Relaxed point defects in Ga2S2Te (Cc)

Each is one defect in a periodic cell, named by the atoms that it adds and removes. Nearby atoms may have rearranged, and its site needn't be the most stable one. Unless it was free, the lattice is the bulk crystal's, which may come from another functional.

One S vacancy (Ga20S19Te10, charge +2), loosely relaxed in r2SCAN+rVV10:
49
Lattice="7.9159 0 6.2983 9.4604 3.4319 -5.937 -5.7921 10.2957 -0.1205" pbc="T T T"
Te 5.628 10.608 -5.681
Ga 9.833 3.832 -4.107
Ga 3.807 7.435 -3.796
Ga 1.723 10.918 -3.823
Ga 7.67 7.384 -3.627
S 7.807 2.843 -3.099
S 7.748 9.685 -2.952
Te 3.955 9.924 -2.955
S 5.68 6.357 -2.949
S 5.834 13.127 -2.894
Te 3.814 2.819 -2.593
Te 9.531 5.971 -2.633
Ga -0.181 3.597 -0.974
Ga 7.858 2.876 -0.762
Ga 2.013 6.293 -0.736
Ga -0.031 9.703 -0.726
Ga 5.808 6.31 -0.622
Ga 13.426 6.262 -0.574
Ga 7.731 9.717 -0.615
Ga 11.464 9.657 -0.52
Ga 11.666 2.849 -0.45
Ga -4.103 9.768 -0.396
S 5.909 4.004 0.002
S -2.149 4.078 -0.031
S 0.083 7.444 -0.037
Te 2.222 10.721 -0.02
S 3.878 7.409 0.105
S -1.947 10.741 0.052
S 5.838 10.871 0.138
S 9.606 10.889 0.134
S 9.711 3.962 0.188
S 11.505 7.391 0.173
Te 7.862 7.394 0.369
Te 1.796 4.039 0.466
Te 13.659 4.029 0.568
Ga 5.865 4.059 2.321
Ga 0.167 7.473 2.304
Ga 4.063 0.516 2.488
Ga 9.84 3.982 2.508
Ga 3.91 7.503 2.487
Ga 5.856 10.826 2.504
S 4.002 2.842 3.036
S 2.028 6.287 3.101
S 7.78 2.982 3.163
S 9.847 6.288 3.233
S 7.812 9.71 3.216
Te 0.447 9.841 3.225
S 4 9.676 3.351
Te 5.942 6.354 3.467

One S vacancy (Ga20S19Te10, charge -2), loosely relaxed in r2SCAN+rVV10:
49
Lattice="7.9159 0 6.2983 9.4604 3.4319 -5.937 -5.7921 10.2957 -0.1205" pbc="T T T"
Ga 3.893 7.49 -3.856
Ga 9.762 3.898 -3.775
Ga 7.82 7.311 -3.78
Ga 1.781 10.802 -3.73
S 7.757 9.617 -3.073
S 7.755 2.783 -3.024
S 5.771 6.409 -2.993
S 5.818 13.091 -2.817
Te 3.812 9.723 -2.699
Te 3.629 2.661 -2.59
Te 9.556 6.092 -2.395
Ga 1.978 6.281 -0.842
Ga 7.754 2.861 -0.723
Ga 5.813 6.354 -0.68
Ga 7.792 9.688 -0.731
Ga -0.198 9.847 -0.714
Ga 13.701 6.306 -0.52
Ga 11.656 9.891 -0.529
Ga 11.682 2.87 -0.447
Ga -4.575 10.452 -0.224
S -1.667 3.662 -0.121
S 0.08 7.543 -0.1
S 5.858 4.085 -0.047
S 3.855 7.39 -0.018
Te -3.879 7.936 -0.045
S 5.927 10.898 0.003
S 9.686 3.929 0.137
S 11.828 7.604 0.131
S -2.1 10.912 0.145
S 9.63 10.789 0.226
Te 1.812 10.945 0.353
Te 1.798 4.139 0.485
Te 7.675 7.52 0.576
Te 13.505 4.106 0.758
Ga 0.167 7.446 2.228
Ga 5.919 4.025 2.292
Ga 3.974 7.427 2.336
Ga 5.775 10.709 2.325
Ga 9.788 3.977 2.431
Ga 4.027 0.506 2.526
S 3.917 9.612 2.836
S 7.849 2.949 3.039
S 4.087 2.774 3.104
S 9.922 6.24 3.118
S 2.018 6.311 3.059
S 7.725 9.755 3.262
Te 0.198 9.64 3.517
Te 5.789 6.165 3.626
Ga 8.545 2.393 5.222

One Te vacancy (Ga20S20Te9, charge -2), loosely relaxed in r2SCAN+rVV10:
49
Lattice="7.9159 0 6.2983 9.4604 3.4319 -5.937 -5.7921 10.2957 -0.1205" pbc="T T T"
Te 5.56 11.046 -5.673
Ga 1.753 10.894 -3.902
Ga 3.752 7.454 -3.756
Ga 9.554 3.951 -3.737
Ga 7.631 7.383 -3.641
S 7.752 2.762 -3.009
S 7.695 9.682 -3.026
S 5.653 6.368 -2.932
S 5.716 13.235 -2.927
Te 3.804 2.75 -2.663
Te 3.653 9.724 -2.645
Te 9.51 6.169 -2.475
Ga -3.749 9.846 -0.961
Ga 0.01 2.899 -0.777
Ga 1.945 6.191 -0.729
Ga 7.731 9.755 -0.711
Ga 5.754 6.326 -0.584
Ga 11.58 2.996 -0.471
Ga 13.567 6.314 -0.541
Ga 11.59 9.824 -0.531
Ga 7.691 2.273 -0.398
Ga 0.611 9.919 -0.442
S 0.05 0.63 -0.156
S 0.048 7.25 -0.1
S -1.902 10.861 -0.069
S 5.846 10.976 -0.057
S -1.93 3.993 -0.036
S 5.833 4.099 0.038
S 9.615 10.905 0.046
S 3.782 7.429 0.075
S 9.632 3.936 0.227
S 11.683 7.543 0.196
Te 2.003 3.932 0.378
Te 13.642 4.041 0.537
Te 7.65 7.573 0.552
Ga 0.162 7.343 2.153
Ga 3.951 0.528 2.321
Ga 5.902 4.053 2.308
Ga 6.015 10.851 2.266
Ga 3.965 7.413 2.399
Ga 9.811 3.92 2.49
S 4.063 9.704 2.983
Te 0.341 9.762 2.982
S 4.063 2.803 3.079
S 2.039 6.277 3.089
S 7.788 2.903 3.172
S 9.831 6.189 3.211
S 7.827 9.854 3.179
Te 5.862 6.228 3.588

One Ga vacancy (Ga19S20Te10, charge -3), loosely relaxed in r2SCAN+rVV10:
49
Lattice="7.9159 0 6.2983 9.4604 3.4319 -5.937 -5.7921 10.2957 -0.1205" pbc="T T T"
Te 5.592 11.025 -5.672
Ga 3.851 7.442 -3.872
Ga 1.802 10.902 -3.679
Ga 7.795 7.319 -3.601
S 7.746 2.798 -3.074
S 5.72 6.369 -2.952
S 7.726 9.683 -3.022
S 5.656 13.278 -2.889
Te 9.602 5.922 -2.743
Te 3.698 2.748 -2.553
Te 3.747 9.627 -2.628
Ga 7.789 2.862 -0.854
Ga 2.012 6.206 -0.856
Ga -3.957 9.853 -0.923
Ga -0.019 2.819 -0.727
Ga 7.79 9.744 -0.702
Ga -0.018 9.79 -0.726
Ga 11.675 2.961 -0.566
Ga 13.592 6.31 -0.566
Ga 5.813 6.354 -0.644
Ga 11.599 9.807 -0.468
S 0.003 0.648 -0.193
S -1.953 3.992 -0.05
S 0.133 7.505 -0.118
S 5.898 4.086 -0.01
S -1.969 10.796 0.005
S 5.928 10.963 0.045
S 3.854 7.383 0.08
S 11.664 7.504 0.1
S 9.656 3.952 0.165
S 9.633 10.823 0.239
Te 1.901 11.017 0.382
Te 7.76 7.503 0.459
Te 1.785 4.104 0.552
Te 13.53 4.116 0.705
Ga 0.144 7.426 2.214
Ga 5.943 3.984 2.307
Ga 3.982 7.383 2.406
Ga 5.956 10.845 2.362
Ga 3.922 0.401 2.481
Ga 9.775 3.929 2.454
S 4.108 2.749 3.048
S 4.068 9.651 3.006
S 9.879 6.213 3.091
S 2.03 6.345 3.132
S 7.824 2.958 3.21
S 7.79 9.699 3.246
Te 0.182 9.641 3.404
Te 5.887 6.188 3.548

One interstitial S atom (Ga20S21Te10, charge -2), loosely relaxed in r2SCAN+rVV10:
51
Lattice="7.9159 0 6.2983 9.4604 3.4319 -5.937 -5.7921 10.2957 -0.1205" pbc="T T T"
Te 5.57 10.868 -5.752
Ga 3.643 7.429 -3.987
Ga 1.863 10.879 -3.778
Ga 7.505 7.486 -3.748
Ga 9.788 3.923 -3.566
S 11.584 5.229 -3.145
S 5.537 6.427 -3.124
S 7.717 9.735 -3.06
S 7.712 2.828 -3.03
S 5.493 12.404 -2.898
Te 3.951 2.78 -2.608
Te 3.645 9.53 -2.616
Te 8.787 6.102 -2.101
Ga 6.265 6.27 -0.869
Ga 2.064 6.234 -0.781
Ga 7.796 2.832 -0.696
Ga 0.106 2.87 -0.673
Ga 13.642 6.437 -0.709
Ga 0.011 9.749 -0.731
Ga 7.773 9.788 -0.723
Ga 11.611 2.883 -0.642
Ga 11.516 9.779 -0.545
S -1.85 4.043 -0.09
S 0.155 7.481 -0.111
S -2.005 10.67 -0.074
S 0.036 0.592 -0.048
S 3.967 7.276 0.013
S 11.605 7.505 -0.01
S 6.036 4.138 0.073
S 5.903 10.975 0.085
S 9.688 3.904 0.206
S 9.648 10.934 0.177
Te 1.905 10.95 0.433
Te 1.977 4.057 0.537
Te 13.451 4.206 0.527
Te 7.471 7.798 0.8
Ga 0.167 7.501 2.208
Ga 4.032 7.366 2.3
Ga 3.528 0.121 2.373
Ga 6.29 4.244 2.422
Ga 5.95 10.843 2.379
Ga 9.939 3.907 2.542
S 4.545 3.052 3.034
S 4.017 9.67 2.998
S 2.033 6.399 3.072
S 9.802 6.149 3.156
S 8.014 2.906 3.28
S 7.849 9.803 3.251
Te -0.067 9.733 3.363
Te 6.042 6.458 3.589
Ga 4.016 9.693 5.329

One interstitial Te atom (Ga20S20Te11, charge -2), loosely relaxed in r2SCAN+rVV10:
51
Lattice="7.9159 0 6.2983 9.4604 3.4319 -5.937 -5.7921 10.2957 -0.1205" pbc="T T T"
Ga 9.6 3.985 -3.849
Ga 3.849 7.479 -3.763
Ga 7.683 7.478 -3.685
Ga 1.815 10.74 -3.672
S 7.725 9.718 -3.15
S 5.684 13.298 -3.062
S 7.745 2.737 -3.015
S 5.738 6.363 -3.011
Te 4.138 3.065 -2.787
Te 3.874 9.722 -2.576
Te 9.471 6.126 -2.515
Ga 1.925 6.147 -0.886
Ga 7.85 9.834 -0.872
Ga -0.02 2.847 -0.713
Ga 7.789 2.859 -0.714
Ga 11.653 3.176 -0.686
Ga 5.865 6.387 -0.682
Ga -0.091 9.755 -0.663
Ga 13.662 6.522 -0.587
Ga 11.659 9.771 -0.503
S -1.843 4.158 -0.08
S 5.98 4.156 -0.013
S 3.796 7.106 0.016
S 0.176 7.473 -0.041
S 6.521 11.442 0.003
Te -3.812 7.666 0.1
S -2.03 10.756 0.087
S 9.656 3.951 0.196
S 11.71 7.533 0.202
Te 1.96 3.944 0.344
S 9.745 10.746 0.289
Te 7.751 7.663 0.407
Te 13.592 4.3 0.546
Te 1.475 11.186 0.659
Te 4.643 10.174 1.091
Ga 6.081 4.049 2.302
Ga 0.368 7.491 2.279
Ga 4.091 0.625 2.392
Ga 3.743 6.975 2.362
Ga 9.916 3.928 2.532
S 2.901 8.996 2.743
S 4.167 2.917 3.029
S 9.836 6.254 3.096
S 1.84 5.862 3.168
S 7.935 2.954 3.253
Ga 5.578 10.897 3.343
Te 5.94 6.306 3.435
S 7.765 9.778 3.376
Te -0.24 9.504 3.763
Ga 4.012 9.743 4.855
S 7.903 0.592 6.093

One interstitial Ga atom (Ga21S20Te10, charge +3), relaxed in r2SCAN+rVV10:
51
Lattice="7.9159 0 6.2983 9.4604 3.4319 -5.937 -5.7921 10.2957 -0.1205" pbc="T T T"
Ga 3.859 7.288 -3.838
Ga 1.797 10.882 -3.772
Ga 9.624 4.035 -3.702
Ga 7.706 7.36 -3.681
Te 4.08 9.795 -3.083
S 7.713 2.819 -2.992
S 7.736 9.651 -3.045
S 5.663 13.131 -2.973
S 5.747 6.303 -2.93
Te 3.764 2.768 -2.547
Te 9.571 6.21 -2.432
Ga -3.836 9.818 -0.884
Ga 1.907 6.283 -0.818
Ga 7.873 9.598 -0.751
Ga 0.01 2.949 -0.732
Ga 7.764 2.936 -0.69
Ga -0.061 9.727 -0.706
Ga 11.535 3.007 -0.555
Ga 5.92 6.297 -0.63
Ga 13.564 6.256 -0.547
Ga 3.872 9.677 -0.53
Ga 11.596 9.791 -0.5
S 0.063 0.666 -0.085
S 0.058 7.496 -0.074
S -1.959 3.974 -0.046
S 5.825 4.015 0.024
S -1.923 10.878 0.004
S 5.861 10.885 0.047
S 3.849 7.414 0.14
Te -3.739 7.502 0.111
S 9.601 4.01 0.215
S 11.684 7.507 0.168
S 9.626 10.851 0.205
Te 1.941 4.111 0.447
Te 1.868 10.964 0.545
Te 13.438 4.054 0.721
Te 7.695 7.525 0.66
Ga 0.171 7.443 2.26
Ga 5.908 3.95 2.368
Ga 5.964 10.849 2.436
Ga 3.967 0.487 2.461
Ga 9.777 3.931 2.542
Ga 3.997 7.38 2.59
S 4.017 2.773 3.07
S 2.029 6.291 3.119
S 4.06 9.671 3.068
S 7.82 2.9 3.24
S 9.836 6.27 3.166
S 7.879 9.713 3.277
Te 5.998 6.177 3.529
Te 0.117 9.647 3.493

One interstitial Ga atom (Ga21S20Te10, charge +1), loosely relaxed in r2SCAN+rVV10:
51
Lattice="7.9159 0 6.2983 9.4604 3.4319 -5.937 -5.7921 10.2957 -0.1205" pbc="T T T"
Ga 3.762 7.44 -3.857
Ga 1.83 10.792 -3.805
Ga 9.583 3.907 -3.696
Ga 7.649 7.373 -3.723
S 7.659 2.766 -3.09
S 5.657 6.395 -3.04
S 7.79 9.683 -3.028
S 5.575 12.957 -2.933
Te 3.854 9.706 -2.767
Te 4.015 2.689 -2.667
Te 9.346 6.06 -2.366
Ga -3.717 9.684 -0.957
Ga 7.731 3.084 -0.79
Ga 1.982 6.287 -0.815
Ga 0.005 9.776 -0.764
Ga 5.764 6.427 -0.725
Ga 7.826 9.669 -0.705
Ga 0.107 2.804 -0.571
Ga 13.461 6.299 -0.575
Ga 11.57 2.863 -0.488
Ga 11.631 9.831 -0.489
S 5.749 4.137 -0.268
S 0.161 0.531 -0.067
S -1.915 3.889 -0.084
S 0.08 7.529 -0.127
S 3.816 7.45 0.038
S -1.905 10.856 0.011
Te 2.198 10.924 0.048
S 5.915 10.872 -0.008
Te -3.669 7.426 0.15
S 11.611 7.547 0.13
S 9.647 10.862 0.163
S 9.657 3.947 0.269
Te 13.486 4.081 0.634
Te 1.898 4.163 0.553
Te 7.661 7.496 0.569
Ga 5.39 3.604 2.014
Ga 6.699 1.602 2.177
Ga 0.191 7.472 2.188
Ga 5.962 10.784 2.306
Ga 4.065 7.273 2.372
Ga 3.691 0.503 2.488
Ga 9.983 3.892 2.589
S 4.105 9.569 3.006
S 3.441 2.723 3.108
S 2.031 6.43 3.124
S 9.853 6.18 3.171
S 7.838 9.666 3.221
Te 5.85 5.764 3.355
S 8.174 2.841 3.486
Te 0.029 9.786 3.461

One interstitial Ga atom (Ga21S20Te10, charge +2, atomic moments summing to 0.6 μB), loosely relaxed in r2SCAN+rVV10:
51
Lattice="7.9159 0 6.2983 9.4604 3.4319 -5.937 -5.7921 10.2957 -0.1205" pbc="T T T"
Ga 3.847 7.355 -3.787
Ga 9.623 4.014 -3.727
Ga 7.681 7.373 -3.674
Ga 1.85 10.85 -3.749
S 7.718 2.804 -3.006
S 7.741 9.652 -3.038
S 5.678 13.164 -2.971
S 5.733 6.3 -2.943
Te 4.034 9.787 -2.872
Te 3.762 2.752 -2.545
Te 9.534 6.184 -2.43
Ga 1.875 6.174 -0.834
Ga -0.026 2.897 -0.727
Ga 7.765 2.933 -0.708
Ga -0.067 9.727 -0.725
Ga 7.88 9.671 -0.739
Ga 11.601 3.069 -0.559
Ga 5.888 6.287 -0.644
Ga 13.566 6.331 -0.545
Ga 11.621 9.784 -0.479
Ga 3.904 9.664 -0.227
S 0.028 0.62 -0.112
S 0.081 7.48 -0.081
S -1.945 4.019 -0.044
S 5.85 4.038 0.018
S -1.954 10.854 -0.03
S 6.025 11.048 0.025
S 3.812 7.17 0.101
S 9.622 3.993 0.217
S 11.665 7.514 0.192
Te -3.782 7.553 0.18
S 9.675 10.849 0.224
Te 1.882 4.037 0.472
Te 7.654 7.568 0.623
Te 1.72 11.065 0.556
Te 13.493 4.133 0.697
Ga 0.18 7.424 2.243
Ga 3.974 0.505 2.421
Ga 5.93 3.972 2.356
Ga 6.027 10.869 2.378
Ga 9.79 3.922 2.537
Ga 3.995 7.33 2.482
S 4.09 9.651 2.908
S 4.044 2.791 3.065
S 2.035 6.291 3.13
S 7.825 2.909 3.246
S 9.835 6.245 3.155
S 7.895 9.708 3.263
Te 5.963 6.186 3.547
Te 0.065 9.607 3.515
Ga 4.066 9.793 5.303

S in place of one Ga atom (Ga19S21Te10, charge +1), loosely relaxed in r2SCAN+rVV10:
50
Lattice="7.9159 0 6.2983 9.4604 3.4319 -5.937 -5.7921 10.2957 -0.1205" pbc="T T T"
Te 5.611 10.997 -5.598
S 8.894 4.121 -4.45
Ga 3.799 7.524 -3.691
Ga 1.648 10.911 -3.707
Ga 7.698 7.422 -3.64
S 7.782 9.734 -2.955
S 5.682 6.417 -2.946
S 5.835 13.164 -2.893
S 7.125 2.651 -2.69
Te 9.398 5.771 -2.668
Te 3.786 9.952 -2.666
Te 3.669 2.767 -2.536
Ga -0.005 3.158 -0.875
Ga -3.736 9.825 -0.86
Ga 2.06 6.267 -0.751
Ga -0.059 9.59 -0.788
Ga 5.876 6.259 -0.612
Ga 7.837 9.7 -0.614
Ga 7.713 2.718 -0.548
Ga 11.729 2.843 -0.547
Ga 13.557 6.289 -0.444
Ga 11.598 9.833 -0.446
S 0.09 7.359 -0.059
S -1.972 4.079 -0.047
S -1.819 10.84 0.012
S 5.842 3.992 0.132
S 3.953 7.393 0.08
S 5.942 10.838 0.089
S 9.67 3.801 0.183
Te 8.072 7.289 0.19
Te 2.158 10.503 0.184
S 9.637 10.918 0.212
S 11.678 7.561 0.267
Te 1.904 4.087 0.495
Te 13.647 3.985 0.621
Ga 0.211 7.443 2.268
Ga 5.833 4.082 2.434
Ga 3.987 7.438 2.436
Ga 5.978 10.848 2.408
Ga 3.985 0.525 2.531
Ga 9.786 3.964 2.472
Te 0.509 9.913 3.017
S 7.764 3.009 3.132
S 4.06 9.69 3.086
S 4.006 2.836 3.166
S 2.066 6.329 3.157
S 9.86 6.278 3.228
S 7.773 9.529 3.177
Te 6.011 6.38 3.443
S 8.092 0.868 5.861

Te in place of one Ga atom (Ga19S20Te11, charge +1), loosely relaxed in r2SCAN+rVV10:
50
Lattice="7.9159 0 6.2983 9.4604 3.4319 -5.937 -5.7921 10.2957 -0.1205" pbc="T T T"
Te 9.584 3.385 -3.985
Ga 3.782 7.525 -3.824
Ga 7.633 7.404 -3.662
Ga 1.719 10.757 -3.706
S 5.629 6.424 -2.955
S 7.749 9.681 -3.018
S 7.284 2.715 -2.913
S 6.022 13.014 -2.791
Te 3.786 9.766 -2.668
Te 3.722 2.714 -2.556
Te 9.223 6.002 -2.203
Ga -0.007 3.085 -0.841
Ga 1.997 6.295 -0.766
Ga -0.013 9.749 -0.743
Ga 7.86 9.766 -0.707
Ga 7.7 2.852 -0.629
Ga 5.755 6.352 -0.643
Ga 13.551 6.338 -0.534
Ga 11.639 9.854 -0.471
Ga 11.743 2.85 -0.402
S -1.961 4.081 -0.058
S 0.093 7.477 -0.083
S 5.831 4.095 0.03
S 5.945 10.838 0.048
S -1.924 10.871 -0.021
S 3.86 7.457 0.07
S 11.664 7.576 0.142
S 9.706 3.839 0.206
Te 7.981 7.344 0.213
Te -3.74 7.605 0.17
S 9.66 10.873 0.237
Te 1.919 10.92 0.394
Te 1.877 4.09 0.5
Te 13.543 4.167 0.76
Ga 0.189 7.435 2.236
Ga 5.91 4.059 2.346
Ga 4.094 0.554 2.439
Ga 3.965 7.41 2.404
Ga 5.965 10.813 2.361
Ga 9.81 3.967 2.517
S 4.018 9.699 2.941
S 4.049 2.841 3.079
S 2.057 6.322 3.133
S 7.804 2.975 3.155
S 9.864 6.244 3.2
S 7.755 9.572 3.208
Te 6.035 6.356 3.369
Te 0.23 9.659 3.426
Ga 4.133 9.825 5.246
S 7.982 0.767 5.832

Ga in place of one S atom (Ga21S19Te10, charge -1), loosely relaxed in r2SCAN+rVV10:
50
Lattice="7.9159 0 6.2983 9.4604 3.4319 -5.937 -5.7921 10.2957 -0.1205" pbc="T T T"
Ga 9.571 3.961 -3.775
Ga 3.817 7.392 -3.83
Ga 1.906 10.795 -3.83
Ga 7.678 7.4 -3.602
S 7.729 2.755 -2.992
S 5.718 6.311 -2.954
S 7.731 9.684 -3.038
S 5.72 13.305 -3.015
Te 3.812 9.602 -2.645
Te 3.923 2.537 -2.471
Te 9.537 6.129 -2.459
Ga -0.073 9.883 -0.852
Ga 1.974 6.223 -0.765
Ga -0.065 2.843 -0.672
Ga 7.808 9.776 -0.724
Ga 7.837 2.825 -0.643
Ga 11.613 2.961 -0.594
Ga 5.847 6.321 -0.635
Ga 13.585 6.363 -0.461
Ga 11.62 9.792 -0.528
Ga -2.119 11.106 -0.386
S 0.171 7.52 -0.12
S -1.932 4.061 0.014
S 5.93 10.97 -0.023
S 5.953 4.063 0.079
S 3.871 7.306 0.061
S 11.638 7.498 0.149
S 9.682 10.889 0.133
Te -3.911 7.655 0.213
S 9.69 3.94 0.296
Te 1.999 10.886 0.325
Te 1.919 3.979 0.425
Te 7.751 7.541 0.478
Te 13.434 4.117 0.721
Ga 3.931 0.85 2.153
Ga 0.144 7.519 2.184
Ga 6.02 10.657 2.295
Ga 6.047 4.069 2.421
Ga 3.983 7.338 2.391
Ga 9.862 3.793 2.647
S 3.999 9.617 2.86
S 1.996 6.353 3.076
S 7.952 9.612 3.071
S 4.127 2.987 3.184
S 9.914 6.083 3.207
S 7.85 2.831 3.285
Te -0.088 9.745 3.357
Te 5.978 6.308 3.574
Ga 3.917 9.871 5.214
S 7.676 0.591 6.164

Ga in place of one S atom (Ga21S19Te10, charge -3), relaxed in r2SCAN+rVV10:
50
Lattice="7.9159 0 6.2983 9.4604 3.4319 -5.937 -5.7921 10.2957 -0.1205" pbc="T T T"
Ga 9.593 3.95 -3.79
Ga 1.895 10.754 -3.802
Ga 3.793 7.484 -3.738
Ga 7.662 7.413 -3.624
S 7.689 2.746 -3.154
S 5.754 13.271 -3.062
S 7.711 9.691 -3.003
S 5.708 6.354 -2.933
Te 3.922 9.748 -2.646
Te 9.559 6.175 -2.541
Te 4.317 2.369 -2.072
Ga 7.641 2.754 -0.82
Ga -0.068 2.918 -0.772
Ga 2.047 6.186 -0.798
Ga -0.107 9.634 -0.811
Ga 7.741 9.803 -0.673
Ga 11.405 2.987 -0.648
Ga 5.828 6.354 -0.605
Ga 11.59 9.777 -0.514
Ga 13.528 6.349 -0.44
Ga -2.035 10.962 -0.296
S 0.172 7.341 -0.061
S 9.435 3.911 -0.046
S -1.985 4.056 0.004
S 5.909 4.137 0.137
S 3.863 7.373 0.079
S 5.948 11.031 0.138
S 11.613 7.526 0.206
Te -3.946 7.658 0.18
S 9.654 10.856 0.156
Te 1.881 10.883 0.304
Te 1.924 3.964 0.41
Te 7.786 7.53 0.442
Te 13.254 4.101 0.716
Ga 4.019 0.791 2.203
Ga 0.144 7.474 2.22
Ga 10.267 3.686 2.43
Ga 3.963 7.39 2.411
Ga 6.044 4.057 2.476
Ga 6.124 10.689 2.492
S 4.018 9.662 2.899
S 2.002 6.321 3.094
S 8.035 9.443 3.106
S 4.085 2.951 3.207
S 9.966 6.189 3.218
S 7.845 2.918 3.257
Te -0.034 9.683 3.433
Te 5.93 6.333 3.592
Ga 3.904 9.918 5.251
S 7.678 0.666 6.151

Ga in place of one S atom (Ga21S19Te10, charge -2, atomic moments summing to 0.6 μB), relaxed in r2SCAN+rVV10:
50
Lattice="7.9159 0 6.2983 9.4604 3.4319 -5.937 -5.7921 10.2957 -0.1205" pbc="T T T"
Ga 9.576 3.949 -3.789
Ga 3.808 7.451 -3.785
Ga 1.896 10.784 -3.827
Ga 7.671 7.408 -3.621
S 7.685 2.761 -3.082
S 7.726 9.687 -3.025
S 5.732 13.283 -3.042
S 5.715 6.338 -2.948
Te 3.86 9.69 -2.643
Te 9.564 6.156 -2.524
Te 4.066 2.469 -2.263
Ga 2.014 6.21 -0.777
Ga -0.101 9.765 -0.834
Ga 7.745 2.811 -0.746
Ga -0.051 2.885 -0.732
Ga 7.766 9.796 -0.702
Ga 11.498 2.985 -0.623
Ga 5.841 6.338 -0.624
Ga 11.603 9.781 -0.524
Ga 13.558 6.343 -0.444
Ga -2.079 11.048 -0.349
S 0.176 7.438 -0.091
S -1.955 4.053 0.002
S 9.547 3.963 0.097
S 5.921 4.099 0.096
S 3.874 7.345 0.065
S 9.665 10.875 0.135
S 5.933 11.01 0.068
S 11.627 7.511 0.176
Te -3.92 7.633 0.188
Te 1.936 10.905 0.306
Te 1.93 3.976 0.429
Te 7.78 7.536 0.445
Te 13.319 4.103 0.745
Ga 3.978 0.817 2.167
Ga 0.149 7.497 2.202
Ga 6.066 4.063 2.439
Ga 3.977 7.348 2.398
Ga 6.058 10.683 2.402
Ga 10.063 3.79 2.51
S 4.007 9.618 2.882
S 1.999 6.328 3.083
S 7.989 9.542 3.084
S 4.134 2.959 3.201
S 9.945 6.153 3.212
S 7.889 2.904 3.259
Te -0.076 9.709 3.401
Te 5.963 6.318 3.58
Ga 3.92 9.875 5.238
S 7.681 0.632 6.149

Ga in place of one Te atom (Ga21S20Te9, charge +1), loosely relaxed in r2SCAN+rVV10:
50
Lattice="7.9159 0 6.2983 9.4604 3.4319 -5.937 -5.7921 10.2957 -0.1205" pbc="T T T"
Te 5.582 10.994 -5.652
Ga 1.8 10.861 -3.805
Ga 9.622 3.997 -3.687
Ga 7.662 7.415 -3.653
Ga 3.773 7.455 -3.744
S 5.682 6.346 -2.989
S 7.729 9.755 -3.002
S 7.784 2.767 -2.859
S 5.775 13.214 -2.946
Te 3.892 2.802 -2.668
Te 3.661 9.705 -2.541
Te 9.52 6.195 -2.424
Ga -0.013 9.513 -0.869
Ga 1.979 6.18 -0.775
Ga -0.005 2.907 -0.738
Ga 5.817 6.319 -0.664
Ga 7.756 9.745 -0.676
Ga 7.9 2.777 -0.473
Ga 11.676 2.931 -0.483
Ga 13.565 6.321 -0.518
Ga 11.59 9.804 -0.491
S 0.032 0.628 -0.098
S 0.003 7.265 -0.13
S -1.936 10.788 -0.119
S -1.934 4.023 -0.042
S 5.952 4.029 0.04
S 5.844 10.95 -0.006
S 3.825 7.352 0.06
S 9.627 10.904 0.14
S 9.744 3.997 0.245
S 11.67 7.515 0.215
Te 1.956 3.973 0.433
Te 13.788 3.967 0.395
Ga 1.467 10.88 0.387
Te 7.682 7.532 0.534
Ga 0.18 7.416 2.174
Ga 3.954 0.614 2.332
Ga 5.938 10.881 2.312
Ga 5.948 4.045 2.354
Ga 3.973 7.376 2.387
Ga 9.837 3.931 2.567
Te 0.506 9.95 2.87
S 4.026 9.686 2.969
S 4.047 2.86 3.064
S 2.014 6.333 3.109
S 7.789 9.716 3.107
S 7.828 2.902 3.207
S 9.819 6.207 3.2
Te 5.884 6.24 3.573
Ga 4.05 9.768 5.334

Ga in place of one Te atom (Ga21S20Te9, charge -1), loosely relaxed in r2SCAN+rVV10:
50
Lattice="7.9159 0 6.2983 9.4604 3.4319 -5.937 -5.7921 10.2957 -0.1205" pbc="T T T"
Te 5.544 11.008 -5.621
Ga 1.741 10.932 -3.856
Ga 9.578 3.999 -3.722
Ga 3.753 7.466 -3.733
Ga 7.646 7.414 -3.643
S 7.739 2.82 -2.974
S 7.709 9.722 -3.013
S 5.664 6.387 -2.94
S 5.72 13.248 -2.921
Te 3.774 2.793 -2.648
Te 3.67 9.77 -2.622
Te 9.524 6.209 -2.458
Ga -3.775 9.791 -0.909
Ga -0.002 2.9 -0.763
Ga 1.892 6.235 -0.748
Ga 7.735 9.758 -0.693
Ga 5.801 6.282 -0.605
Ga 0.252 9.933 -0.64
Ga 7.763 2.432 -0.479
Ga 11.575 3.021 -0.461
Ga 13.549 6.333 -0.515
Ga 11.564 9.837 -0.508
S 0.047 0.632 -0.127
S 0.004 7.349 -0.111
S -1.938 4.008 -0.034
S 5.888 4.04 0.048
S -1.955 10.898 -0.04
S 5.858 10.999 -0.03
S 3.812 7.347 0.068
S 9.599 10.928 0.095
S 9.632 4.018 0.216
S 11.66 7.557 0.221
Ga 2.571 10.311 0.304
Te 1.954 3.996 0.399
Te 13.651 4.043 0.531
Te 7.66 7.565 0.552
Ga 0.153 7.416 2.161
Ga 5.912 4.041 2.333
Ga 5.952 10.887 2.295
Ga 3.962 0.571 2.379
Ga 3.964 7.394 2.399
Ga 9.783 3.96 2.493
S 4.058 9.679 3.043
Te 0.386 9.838 2.976
S 4.041 2.84 3.092
S 2.013 6.322 3.105
S 7.795 2.901 3.184
S 9.805 6.239 3.206
S 7.788 9.838 3.166
Te 5.869 6.235 3.583
